Relaxed structures: amorphous Ge47S29Te24

A learned potential made each cell by melting and quenching, and DFT then relaxed it at 0 K.

A cell of the glass, with its volume free (Ge47S29Te24), relaxed in r2SCAN+rVV10:
100
Lattice="13.9389 0 0 0 13.9389 0 0 0 13.9389" pbc="T T T"
S 13.09 3.968 0
Ge 10.681 1.287 0.2
Ge 13.219 12.275 0.176
Ge 1.606 1.752 0.467
S 4.453 9.383 0.614
S 2.155 12.04 0.562
Ge 4.624 11.669 0.683
S 8.467 1.813 0.966
Ge 1.296 4.248 1.066
Ge 12.708 1.828 1.938
Ge 9.622 8.427 2.037
Te 7.751 10.618 2.05
Ge 1.786 13.772 2.052
Ge 0.744 8.054 2.16
S 5.32 0.738 2.364
Te 12.429 6.705 2.489
S 11.332 10.083 2.457
Ge 9.947 12.14 2.546
Ge 7.89 0.19 2.603
Ge 9.012 3.568 2.667
S 5.669 4.168 2.839
S 2.636 7.008 2.761
Te 13.267 13.192 2.888
S 4.212 11.309 3.131
S 0.872 9.98 3.369
S 11.117 2.599 3.495
Te 0.852 3.225 3.612
S 5.993 7.512 3.603
Ge 3.72 13.474 3.636
Ge 5.856 2.251 3.954
S 8.046 1.884 4.317
Ge 6.239 10.903 4.264
Ge 12.516 4.405 4.353
Ge 5.827 5.564 4.601
Ge 11.407 9.66 4.708
Ge 2.548 7.305 4.987
Te 9.371 8.084 5.034
Ge 9.499 5.292 5.1
Ge 13.779 9.289 5.241
S 6.586 12.889 5.314
S 0.386 7.169 5.622
Ge 6.284 8.731 5.624
S 4.73 2.033 5.817
Te 10.625 11.892 5.818
Te 3.624 5.173 6.022
Ge 4.424 13.672 6.03
S 7.395 5.092 6.116
Te 3.645 9.331 6.225
Te 0.263 0.522 6.475
Te 13.135 4.295 7.25
Ge 10.532 4.664 7.373
Te 0.531 10.671 7.42
Ge 12.638 12.588 7.369
Te 10.024 2.056 7.538
Ge 8.56 12.865 7.923
Te 6.956 10.617 8.247
Ge 2.39 13.9 8.23
Ge 4.266 7.209 8.267
Te 11.077 8.677 8.348
S 2.611 2.189 8.452
Ge 12.488 1.956 8.631
S 1.972 7.367 8.625
S 6.533 2.713 8.835
Ge 7.244 0.624 9.379
Ge 10.628 6.236 9.364
Ge 13.48 9.192 9.601
Ge 11.778 13.319 9.732
S 9.777 12.158 9.842
S 3.883 4.924 9.954
Ge 4.275 2.503 10.096
S 5.224 13.76 10.137
Te 8.048 6.761 10.172
Ge 9.078 9.791 10.253
Ge 5.643 11.575 10.321
Ge 1.92 6.123 10.463
S 11.478 2.997 10.746
Ge 8.02 3.53 10.684
Te 3.288 10.608 10.676
Te 13.107 5.97 10.757
Ge 4.597 8.249 10.879
Te 13.385 11.619 10.92
S 8.351 1.146 11.401
Ge 10.695 1.028 11.558
Ge 13.66 3.366 11.675
Ge 5.374 5.602 11.864
Ge 2.072 13.22 12.262
S 6.405 3.677 12.378
Te 7.275 11.164 12.355
Ge 2.867 7.315 12.51
Ge 8.819 7.001 12.681
Te 10.498 8.946 12.923
Ge 5.852 9.001 12.867
Te 3.689 1.339 12.973
S 0 0.499 13.086
S 3.736 5.546 13.544
Te 0.764 8.511 13.497
Te 9.88 4.87 13.637
Ge 12.243 6.241 13.637
Te 10.421 12.541 13.848
S 6.986 7.334 13.909

A cell of the glass, with its volume free (Ge47S29Te24), relaxed in r2SCAN+rVV10:
100
Lattice="13.9837 0 0 0 13.9837 0 0 0 13.9837" pbc="T T T"
Ge 8.212 3.519 0.008
Ge 4.733 8.153 0.028
Te 12.447 0.607 0.169
Ge 2.811 9.656 0.212
S 8.27 0.353 0.511
S 5.31 2.331 0.665
Te 7.485 10.855 0.797
Ge 7.584 7.101 1.043
Ge 9.816 9.739 1.026
Te 10.725 3.949 1.217
S 0.253 7.395 2.059
S 11.209 11.183 2.065
Te 7.067 4.792 2.156
S 2.096 10.467 2.173
Ge 11.085 1.596 2.307
S 2.992 4.882 2.294
Te 9.986 7.54 2.512
Te 5.493 8.263 2.538
Ge 9.024 0.187 2.619
S 1.461 1.809 2.64
Ge 0.567 5.147 2.732
Ge 5.197 1.577 2.757
S 4.727 13.398 2.845
Ge 3.194 2.962 3.538
Ge 1.331 8.746 3.46
Ge 9.79 12.016 3.602
Ge 4.729 5.957 3.738
S 0.371 12.882 3.989
Te 7.492 1.696 4.139
S 12.211 2.127 4.17
Ge 0.209 1.081 4.378
S 9.595 4.91 4.645
S 8.294 10.569 4.552
Ge 8.856 8.391 4.735
Ge 2.854 7.346 4.894
S 13.685 9.632 4.9
S 4.144 10.938 4.905
Ge 5.104 13.019 5.043
S 1.219 5.691 5.238
S 10.904 12.992 5.228
Ge 7.414 4.665 5.551
Te 6.634 7.373 5.674
Ge 2.502 3.834 5.776
Ge 0.581 11.527 5.798
S 3.632 0.538 5.928
Ge 7.362 12.864 6.229
S 10.355 8.071 6.373
Ge 10.272 5.8 6.527
Ge 11.116 11.112 6.616
Ge 2.878 11.148 6.726
Te 0.829 2.017 6.835
S 12.351 5.236 6.974
Te 2.795 8.539 7.331
Ge 0.054 7.733 7.439
S 13.134 12.297 7.437
Te 4.167 4.609 7.573
Te 6.275 10.778 7.707
S 11.171 1.403 7.882
Te 6.838 0.892 8.029
Ge 4.174 0.613 8.155
Te 8.529 4.918 8.262
Ge 7.674 7.597 8.446
S 9.614 11.952 8.532
Ge 12.811 2.749 8.692
S 12.698 9.05 8.786
Ge 4.03 12.075 8.777
Ge 12.1 5.079 9.311
Ge 3.208 2.74 9.361
Ge 13.406 11.033 9.517
Te 5.306 7.016 9.613
Te 0.706 5.826 9.709
Ge 11.362 0.404 9.888
Ge 7.646 11.413 9.883
Ge 1.921 11.196 10.01
Ge 11.1 11.926 10.272
Te 13.785 1.205 10.624
Ge 7.018 13.892 10.594
S 2.193 9.042 10.74
Ge 8.026 8.983 10.715
S 10.301 9.236 10.893
Te 5.412 2.742 11.029
Te 9.354 1.704 11.169
S 5.235 10.695 11.439
Ge 5.925 5.35 11.493
S 1.971 12.585 11.827
Te 8.462 5.621 12.176
Ge 0.203 6.407 12.281
S 9.934 12.023 12.285
Ge 1.117 8.739 12.682
Ge 6.567 9.365 12.777
Ge 12.216 3.146 12.895
Ge 3.697 11.602 12.861
Te 11.676 6.502 13.028
Ge 11.118 9.039 12.965
Te 13.232 10.529 12.993
Ge 10.017 0.1 13.119
Te 4.031 5.81 13.208
Ge 3.77 1.223 13.283
Te 0.69 4.169 13.584
S 4.915 13.252 13.689

A cell of the glass, with its volume free (Ge47S29Te24), relaxed in r2SCAN+rVV10:
100
Lattice="13.956 0 0 0 13.956 0 0 0 13.956" pbc="T T T"
Ge 9.066 11.619 0.193
S 11.458 12.851 0.166
Te 4.844 13.099 0.313
Ge 5.936 3.244 0.391
S 13.55 9.213 0.446
Te 7.186 5.874 0.472
S 3.043 9.643 0.479
Ge 4.167 7.494 0.6
S 7.414 9.716 0.719
Te 8.094 1.833 1.095
Ge 9.75 5.571 1.105
S 2.484 5.972 1.055
Ge 13.135 7.021 1.114
S 10.657 7.598 1.607
S 13.264 3.555 1.922
Ge 13.522 0.376 2.042
Ge 11.671 11.007 2.037
Ge 5.837 8.913 2.379
Ge 2.684 11.155 2.411
Te 9.393 12.43 2.845
S 9.704 4.371 3.03
Te 2.127 1.094 3.06
Ge 1.804 5.903 3.169
S 13.5 12.114 3.217
Ge 1.109 3.515 3.268
S 0.002 7.241 3.306
Te 5.28 11.437 3.364
Ge 10.355 7.69 3.997
S 2.275 9.545 4.043
Ge 11.63 5.329 4.182
S 5.379 6.42 4.16
Te 12.125 1.314 4.264
Te 7.935 8.98 4.294
Ge 8.663 1.43 4.422
S 11.608 9.546 4.407
S 6.617 0.294 4.488
Ge 11.991 12.701 4.945
Ge 8.402 5.489 5.093
Ge 3.408 6.03 5.082
Ge 9.983 11.075 5.243
Ge 3.77 10.582 5.346
S 7.227 3.477 5.416
Ge 0.629 0.82 5.589
Te 3.388 3.543 5.919
Te 0.607 3.684 5.942
Ge 6.63 7.252 5.977
Te 3.112 12.878 6.516
S 9.287 0.543 6.607
Ge 7.176 13.85 6.576
Te 10.517 4.582 6.652
Ge 4.715 8.772 6.772
S 2.992 7.283 6.867
S 6.948 11.702 7.214
S 13.333 7.089 7.28
S 1.124 10.073 7.265
Te 12.937 13.185 7.368
Ge 7.043 3.099 7.622
S 5.842 1.235 7.8
Ge 13.553 9.011 8.409
Ge 1.3 12.102 8.367
Ge 11.753 6.06 8.504
Te 5.512 4.996 8.579
Te 11.276 10.265 8.572
S 8.305 7.8 8.759
Te 11.44 2.204 9.223
Ge 5.929 11.772 9.239
Ge 8.874 2.796 9.293
Te 4.661 9.429 9.312
Ge 1.194 1.303 9.407
Ge 10.426 7.962 9.458
Te 1.06 4.056 9.615
S 3.531 1.395 9.824
Ge 7.436 6.1 9.982
S 8.392 0.779 10.219
Ge 12.495 4.441 10.287
S 9.009 4.639 10.628
Ge 4.492 13.412 10.642
S 12.141 13.208 10.696
Te 0.514 8.471 10.825
Ge 2.697 11.478 10.944
Te 7.908 11.189 11.05
Ge 3.788 3.546 11.135
Ge 6.575 0.611 11.637
Ge 10.908 0.963 11.766
Ge 0.885 1.052 11.933
Te 3.958 6.587 11.944
S 6.026 2.84 11.966
Ge 6.486 7.143 12.047
Te 10.371 8.118 12.106
Ge 12.636 9.49 12.364
Ge 12.636 11.992 12.46
Ge 12.51 5.764 12.583
Ge 6.469 9.624 12.613
Ge 4.286 10.847 12.902
S 12.984 1.844 12.951
Te 1.202 12.616 13.128
Te 2.477 2.567 13.449
S 10.876 4.392 13.576
Ge 0.076 3.841 13.668
Ge 7.42 13.622 13.77

A cell of the glass, with its volume free (Ge47S29Te24), relaxed in r2SCAN+rVV10:
100
Lattice="13.9241 0 0 0 13.9241 0 0 0 13.9241" pbc="T T T"
S 6.193 9.223 0.154
S 9.831 9.54 0.425
S 12.701 4.163 0.843
S 4.616 0.942 0.897
S 1.576 13.162 1.195
S 7.423 12.587 1.326
S 12.326 7.539 1.453
Ge 13.308 0.13 1.554
Ge 0.229 6.093 1.577
Te 5.938 4.593 1.729
Ge 12.138 11.741 1.792
Ge 7.781 6.441 1.888
Te 2.341 3.429 2.016
S 9.902 2.283 2.059
Ge 13.794 2.562 2.197
Ge 6.933 8.809 2.186
Ge 9.069 9.995 2.45
Ge 3.297 0.051 2.582
Ge 11.152 4.042 2.612
S 4.381 12.001 2.974
Te 3.122 7.759 3.059
Ge 6.409 12.985 3.368
Ge 9.536 5.741 3.49
Ge 12.636 8.405 3.483
Te 10.073 12.227 3.46
S 6.421 1.234 3.681
Te 13.79 10.709 3.73
Ge 4.808 5.75 3.783
Ge 8.838 1.611 4.112
S 12.761 3.328 4.074
Ge 5.338 8.899 4.055
Te 10.094 8.29 4.358
S 0.696 0.107 4.463
Ge 2.69 1.365 4.677
S 6.269 7.007 4.963
Te 13.705 6.819 5.247
Te 8.675 4.138 5.3
Ge 1.823 8.554 5.408
Te 3.995 4.03 5.503
Te 7.363 11.754 5.453
Ge 5.053 10.576 5.916
Ge 11.027 1.211 6.045
Ge 2.686 11.613 6.21
Ge 13.554 0.905 6.288
Te 3.961 0.02 6.743
S 1.089 2.668 6.933
S 2.982 7.166 7.16
Ge 13.662 4.565 7.434
Ge 4.89 5.56 7.407
S 5.873 9.388 7.709
S 10.611 13.473 7.665
Ge 11.473 9.879 7.77
Te 11.558 2.981 8.076
Te 7.512 6.362 8.064
Te 10.454 7.171 8.143
Te 7.372 2.131 8.158
Te 0.174 13.303 8.353
Ge 3.897 8.726 8.488
S 2.803 10.689 8.514
Ge 2.216 1.427 8.734
Ge 8.875 0.137 8.935
Te 13.639 8.528 8.859
S 7.824 12.121 9.128
Te 4.155 3.702 9.262
Ge 8.239 4.297 9.553
Ge 5.659 12.743 9.743
Ge 0.422 4.816 9.937
S 10.897 10.7 9.924
Ge 12.708 1.22 9.957
Ge 0.965 10.692 10.114
Ge 10.652 4.588 10.318
Ge 2.789 5.592 10.417
S 3.91 7.65 10.461
S 0.643 2.606 10.633
Ge 10.124 7.114 10.834
Te 8.018 8.719 10.883
Ge 11.917 8.879 10.88
S 5.396 10.743 11.065
S 6.803 4.582 11.3
Ge 12.409 12.367 11.349
Te 2.626 13.227 11.323
Ge 9.164 0.574 11.406
S 13.308 5.911 11.632
Te 6.51 0.697 11.845
Ge 1.606 9.097 12.069
Te 10.188 2.845 12.368
Ge 6.548 7.089 12.559
S 2.856 5.473 12.673
Ge 4.102 11.527 12.674
Te 13.08 10.114 12.938
Ge 8.062 10.525 13.047
Te 10.261 12.787 12.986
Ge 0.992 6.735 13.059
S 13.279 0.572 13.181
Ge 1.615 0.728 13.286
Ge 7.812 3.968 13.298
Ge 3.286 2.624 13.514
S 8.625 6.263 13.696
S 2.896 9.981 13.735
Ge 5.704 13.077 13.861

A cell of the glass, with its volume free (Ge47S29Te24), relaxed in r2SCAN+rVV10:
100
Lattice="13.9874 0 0 0 13.9874 0 0 0 13.9874" pbc="T T T"
Ge 1.278 8.828 0.069
S 12.96 12.56 0.207
Ge 6.444 2.127 0.396
Te 8.917 6.196 0.629
Te 12.672 8.632 0.734
S 12.755 4.799 0.859
S 2.076 10.74 0.852
Te 9.101 0.001 1.124
Ge 0.773 3.338 1.104
Te 2.812 6.946 1.098
Te 5.505 4.467 1.541
Ge 11.846 11.218 1.567
Te 5.966 9.581 1.709
Ge 11.692 3.031 1.827
S 3.381 1.158 1.887
S 13.388 1.666 2.093
Ge 4.473 13.035 2.187
Ge 9.352 11.086 2.27
Ge 7.981 7.938 2.414
Ge 12.084 6.37 2.61
Ge 2.34 10.046 3.051
Ge 7.579 4.575 3.22
S 9.727 9.002 3.212
S 13.293 11.685 3.36
Ge 1.051 4.364 3.46
Ge 4.228 8.425 3.452
Ge 13.891 9.289 3.617
S 2.882 12.151 3.831
S 0.018 6.361 3.867
Te 6.438 13.33 3.953
S 7.16 6.691 4.073
Te 10.638 3.986 4.174
S 3.196 4.766 4.369
Ge 10.051 0.755 4.591
S 0.514 2.905 5.163
S 5.523 9.746 5.162
S 6.774 3.319 5.341
Ge 2.94 6.963 5.261
Te 9.866 11.967 5.357
Ge 12.464 11.715 5.543
Ge 4.615 11.983 5.555
S 3.651 1.516 6.053
Te 11.001 7.631 6.077
Ge 8.48 2.008 6.184
Ge 2.446 3.429 6.172
Te 13.53 9.403 6.437
Ge 11.635 1.032 6.574
Ge 11.833 3.552 6.597
Te 13.822 13.627 6.643
S 4.682 6.466 6.688
Te 2.094 10.887 6.835
Ge 5.504 2.31 6.992
Ge 8.388 6.72 7.006
Ge 5.174 8.595 7.116
S 0.861 6.336 7.341
S 7.04 0.708 7.422
Te 9.522 3.821 7.93
S 7.238 8.631 7.984
Ge 13.222 4.979 8.114
Ge 2.225 4.691 8.331
Ge 8.962 12.596 8.322
S 10.76 0.134 8.588
Ge 10.191 7.479 8.56
Ge 3.636 9.762 8.618
S 5.221 3.517 8.829
S 0.422 3.261 8.925
Te 5.405 11.623 9.081
Te 9.985 10.02 9.522
S 3.166 0.692 9.791
Ge 12.063 6.463 9.784
Ge 9.59 1.627 10.223
Te 13.355 8.768 10.178
Ge 5.355 1.648 10.307
Ge 7.448 9.28 10.505
S 4.508 6.423 10.624
Ge 0.885 0.386 10.728
Ge 3.459 8.383 10.735
Ge 2.873 4.779 10.807
Ge 3.752 12.711 10.785
Te 1.43 11.636 11.006
Te 8.023 13.387 10.956
S 8.11 7.005 11.054
S 11.3 5.447 11.638
Ge 1.267 7.959 11.714
S 1.023 5.761 11.807
Te 11.844 1.347 11.922
Ge 11.207 9.568 12.115
Ge 12.004 12.487 12.101
Ge 10.015 7.241 12.219
S 4.595 9.508 12.317
Te 4.521 2.96 12.608
Te 8.337 3.262 12.726
Ge 9.601 12.61 12.887
S 1.18 0.94 12.988
Ge 6.576 5.74 13.204
Te 4.897 12.877 13.157
Te 8.681 10.248 13.54
Ge 3.266 0.858 13.679
Ge 5.06 7.836 13.8
Ge 10.268 2.015 13.985

A cell of the glass, with its volume free (Ge47S29Te24), relaxed in r2SCAN+rVV10:
100
Lattice="14.0126 0 0 0 14.0126 0 0 0 14.0126" pbc="T T T"
S 6.244 4.576 0.07
Te 10.511 5.95 0.163
S 8.05 8.228 0.261
Ge 6.006 10.026 0.271
Te 4.172 12.212 0.645
S 11.41 13.402 0.61
Ge 4.149 5.065 0.869
S 0.762 5.827 0.925
Ge 12.714 2.608 1.139
Ge 10.605 1.35 1.329
Ge 12.702 5.056 1.398
Te 1.057 9.428 1.555
S 5.977 1.462 1.743
Ge 7.377 3.392 1.708
Ge 3.224 7.545 1.756
Ge 2.487 1.066 1.867
Te 11.033 9.882 1.991
Ge 7.169 6.95 2.169
Ge 1.881 11.758 2.224
S 3.19 3.31 2.295
Ge 12.966 12.841 2.286
Ge 10.688 7.38 2.37
Te 13.96 1.355 3.046
Te 5.368 8.954 3.042
Ge 5.399 11.741 2.999
Te 7.94 12.267 2.961
S 12.481 6.334 3.284
Ge 9.369 1.664 3.513
Ge 1.514 4.35 3.632
Ge 6.977 0.687 3.78
S 10.154 3.801 3.796
S 2.464 6.613 3.837
S 8.943 7.288 3.823
S 11.215 12.798 3.99
Te 6.027 4.692 4.081
Ge 2.203 11.083 4.802
Ge 12.267 4.116 4.895
Te 4.035 13.053 4.897
Ge 8.589 5.179 5.308
Ge 4.338 6.906 5.283
Ge 10.213 10.943 5.31
Ge 10.536 0.456 5.369
Ge 5.13 2.433 5.355
S 13.366 8.824 5.385
Te 2.486 3.02 5.883
Te 0.522 12.563 6.188
Ge 12.592 10.792 6.261
Te 12.553 1.701 6.555
Ge 6.612 12.969 6.558
Te 6.459 10.326 6.747
Ge 2.941 5.433 6.857
S 0.68 5.697 6.905
Te 11.252 5.63 7.038
Te 2.922 8.897 6.951
Ge 0.493 7.909 7.075
Te 9.566 12.903 7.224
Te 7.058 6.862 7.335
S 8.851 2.647 7.485
S 5.8 2.733 7.579
S 10.07 8.981 7.661
Ge 10.964 3.234 8.001
Ge 12.043 9.738 8.436
Ge 6.05 4.738 8.564
S 3.503 0.492 8.787
Ge 5.496 13.395 8.849
Ge 9.353 7.102 8.878
S 13.448 8.103 9.057
Ge 5.619 9.607 9.168
Te 3.671 5.437 9.423
Te 1.536 10.998 9.614
S 0.145 0.677 9.747
Ge 8.349 2.483 9.718
Ge 3.33 8.384 9.652
Ge 2.024 13.568 10.185
S 5.112 11.627 10.317
S 7.316 4.393 10.371
Ge 6.905 0.564 10.516
Te 10.793 2.903 10.586
Te 7.862 9.134 10.576
Te 11.543 10.934 10.776
S 8.417 13.023 11.172
Ge 12.729 0.158 11.531
Ge 0.079 10.589 11.746
S 13.882 4.025 11.798
S 1.336 7.36 11.827
Ge 6.959 11.417 11.923
Te 10.974 8.384 12.077
S 5.64 1.204 12.235
Ge 6.639 7.299 12.414
Ge 2.406 13.328 12.635
S 3.383 4.573 12.789
Ge 1.333 5.372 12.803
S 4.789 8.635 12.949
S 0.18 12.604 12.893
Ge 13.786 2.058 12.965
Ge 13.817 8.447 13.237
S 1.973 1.453 13.519
Te 8.953 2.16 13.497
Ge 9.559 10.069 13.74
Ge 6.988 0.184 13.898
